Relaxed structures from a DFT study of Sc on Mo's site in Mo (Im-3m)

They can include metastable forms and reference structures, such as a clean host or a free molecule. Learned potentials proposed many of the starting structures, and made any amorphous part.

A periodic cell (Mo215Sc), relaxed in r2SCAN:
216
Lattice="-9.4532 9.4532 9.4532 9.4532 -9.4532 9.4532 9.4532 9.4532 -9.4532" pbc="T T T"
Mo 7.847 7.847 -7.847
Mo 6.306 6.306 -6.306
Mo 9.453 6.295 -6.295
Mo 6.295 9.453 -6.295
Mo 4.727 4.727 -4.727
Mo 7.879 4.728 -4.728
Mo 11.027 4.728 -4.728
Mo 4.728 7.879 -4.728
Mo 7.878 7.878 -4.715
Mo 4.728 11.027 -4.728
Mo 6.3 3.151 -3.151
Mo 9.453 3.15 -3.15
Mo 12.607 3.151 -3.151
Mo 3.151 6.3 -3.151
Mo 6.303 6.303 -3.153
Mo 3.15 9.453 -3.15
Mo 3.151 12.607 -3.151
Mo 3.147 3.147 -3.147
Mo 9.453 6.301 -3.148
Mo 6.301 9.453 -3.148
Mo 1.606 1.606 -1.606
Mo 4.738 1.575 -1.575
Mo 7.88 1.576 -1.576
Mo 11.026 1.576 -1.576
Mo 14.168 1.575 -1.575
Mo 1.575 4.738 -1.575
Mo 4.725 4.725 -1.574
Mo 7.877 4.727 -1.576
Mo 11.029 4.727 -1.576
Mo 1.576 7.88 -1.576
Mo 4.727 7.877 -1.576
Mo 7.877 7.877 -1.573
Mo 1.576 11.026 -1.576
Mo 4.727 11.029 -1.576
Mo 1.575 14.168 -1.575
Sc 0 0 0
Mo 3.15 0 0
Mo 6.305 0 0
Mo 9.453 0 0
Mo 12.601 0 0
Mo 15.757 0 0
Mo 0 3.15 0
Mo 3.158 3.158 0
Mo 6.305 3.152 0
Mo 9.453 3.152 0
Mo 12.601 3.152 0
Mo 0 6.305 0
Mo 3.152 6.305 0
Mo 6.303 6.303 0
Mo 9.453 6.301 0
Mo 0 9.453 0
Mo 3.152 9.453 0
Mo 6.301 9.453 0
Mo 0 12.601 0
Mo 3.152 12.601 0
Mo 0 15.757 0
Mo 1.606 -1.606 1.606
Mo 4.738 -1.575 1.575
Mo 7.88 -1.576 1.576
Mo 11.026 -1.576 1.576
Mo 14.168 -1.575 1.575
Mo -1.606 1.606 1.606
Mo 1.606 1.606 1.606
Mo 4.738 1.575 1.575
Mo 7.88 1.576 1.576
Mo 11.026 1.576 1.576
Mo 14.168 1.575 1.575
Mo -1.575 4.738 1.575
Mo 1.575 4.738 1.575
Mo 4.725 4.725 1.574
Mo 7.877 4.727 1.576
Mo 11.029 4.727 1.576
Mo -1.576 7.88 1.576
Mo 1.576 7.88 1.576
Mo 4.727 7.877 1.576
Mo 7.877 7.877 1.573
Mo -1.576 11.026 1.576
Mo 1.576 11.026 1.576
Mo 4.727 11.029 1.576
Mo -1.575 14.168 1.575
Mo 1.575 14.168 1.575
Mo 3.147 -3.147 3.147
Mo 0 0 3.15
Mo -3.147 3.147 3.147
Mo 3.147 3.147 3.147
Mo 9.453 6.301 3.148
Mo 6.301 9.453 3.148
Mo 6.3 -3.151 3.151
Mo 9.453 -3.15 3.15
Mo 12.607 -3.151 3.151
Mo 3.158 0 3.158
Mo 6.305 0 3.152
Mo 9.453 0 3.152
Mo 12.601 0 3.152
Mo 0 3.158 3.158
Mo 6.3 3.151 3.151
Mo 9.453 3.15 3.15
Mo 12.607 3.151 3.151
Mo -3.151 6.3 3.151
Mo 0 6.305 3.152
Mo 3.151 6.3 3.151
Mo 6.303 6.303 3.153
Mo -3.15 9.453 3.15
Mo 0 9.453 3.152
Mo 3.15 9.453 3.15
Mo -3.151 12.607 3.151
Mo 0 12.601 3.152
Mo 3.151 12.607 3.151
Mo 4.727 -4.727 4.727
Mo 7.879 -4.728 4.728
Mo 11.027 -4.728 4.728
Mo 1.575 -1.575 4.738
Mo 4.725 -1.574 4.725
Mo 7.877 -1.576 4.727
Mo 11.029 -1.576 4.727
Mo -1.575 1.575 4.738
Mo 1.575 1.575 4.738
Mo 4.725 1.574 4.725
Mo 7.877 1.576 4.727
Mo 11.029 1.576 4.727
Mo -4.727 4.727 4.727
Mo -1.574 4.725 4.725
Mo 1.574 4.725 4.725
Mo 4.727 4.727 4.727
Mo 7.879 4.728 4.728
Mo 11.027 4.728 4.728
Mo -4.728 7.879 4.728
Mo -1.576 7.877 4.727
Mo 1.576 7.877 4.727
Mo 4.728 7.879 4.728
Mo 7.878 7.878 4.715
Mo -4.728 11.027 4.728
Mo -1.576 11.029 4.727
Mo 1.576 11.029 4.727
Mo 4.728 11.027 4.728
Mo 6.306 -6.306 6.306
Mo 9.453 -6.295 6.295
Mo 3.151 -3.151 6.3
Mo 6.303 -3.153 6.303
Mo 9.453 -3.148 6.301
Mo 0 0 6.305
Mo 3.152 0 6.305
Mo 6.303 0 6.303
Mo 9.453 0 6.301
Mo 9.453 3.148 6.301
Mo -3.151 3.151 6.3
Mo 0 3.152 6.305
Mo 3.151 3.151 6.3
Mo 6.303 3.153 6.303
Mo -6.306 6.306 6.306
Mo -3.153 6.303 6.303
Mo 0 6.303 6.303
Mo 3.153 6.303 6.303
Mo 6.306 6.306 6.306
Mo 9.453 6.295 6.295
Mo -6.295 9.453 6.295
Mo -3.148 9.453 6.301
Mo 0 9.453 6.301
Mo 3.148 9.453 6.301
Mo 6.295 9.453 6.295
Mo 7.847 -7.847 7.847
Mo -7.847 7.847 7.847
Mo 7.847 7.847 7.847
Mo 4.728 -4.728 7.879
Mo 7.878 -4.715 7.878
Mo 1.576 -1.576 7.88
Mo 4.727 -1.576 7.877
Mo 7.877 -1.573 7.877
Mo -1.576 1.576 7.88
Mo 1.576 1.576 7.88
Mo 4.727 1.576 7.877
Mo 7.877 1.573 7.877
Mo -4.728 4.728 7.879
Mo -1.576 4.727 7.877
Mo 1.576 4.727 7.877
Mo 4.728 4.728 7.879
Mo 7.878 4.715 7.878
Mo -4.715 7.878 7.878
Mo -1.573 7.877 7.877
Mo 1.573 7.877 7.877
Mo 4.715 7.878 7.878
Mo 6.295 -6.295 9.453
Mo 3.15 -3.15 9.453
Mo 6.301 -3.148 9.453
Mo 0 0 9.453
Mo 3.152 0 9.453
Mo 6.301 0 9.453
Mo 6.301 3.148 9.453
Mo -3.15 3.15 9.453
Mo 0 3.152 9.453
Mo 3.15 3.15 9.453
Mo -6.295 6.295 9.453
Mo -3.148 6.301 9.453
Mo 0 6.301 9.453
Mo 3.148 6.301 9.453
Mo 6.295 6.295 9.453
Mo 4.728 -4.728 11.027
Mo 1.576 -1.576 11.026
Mo 4.727 -1.576 11.029
Mo -1.576 1.576 11.026
Mo 1.576 1.576 11.026
Mo 4.727 1.576 11.029
Mo -4.728 4.728 11.027
Mo -1.576 4.727 11.029
Mo 1.576 4.727 11.029
Mo 4.728 4.728 11.027
Mo 3.151 -3.151 12.607
Mo 0 0 12.601
Mo 3.152 0 12.601
Mo -3.151 3.151 12.607
Mo 0 3.152 12.601
Mo 3.151 3.151 12.607
Mo 1.575 -1.575 14.168
Mo -1.575 1.575 14.168
Mo 1.575 1.575 14.168
Mo 0 0 15.757
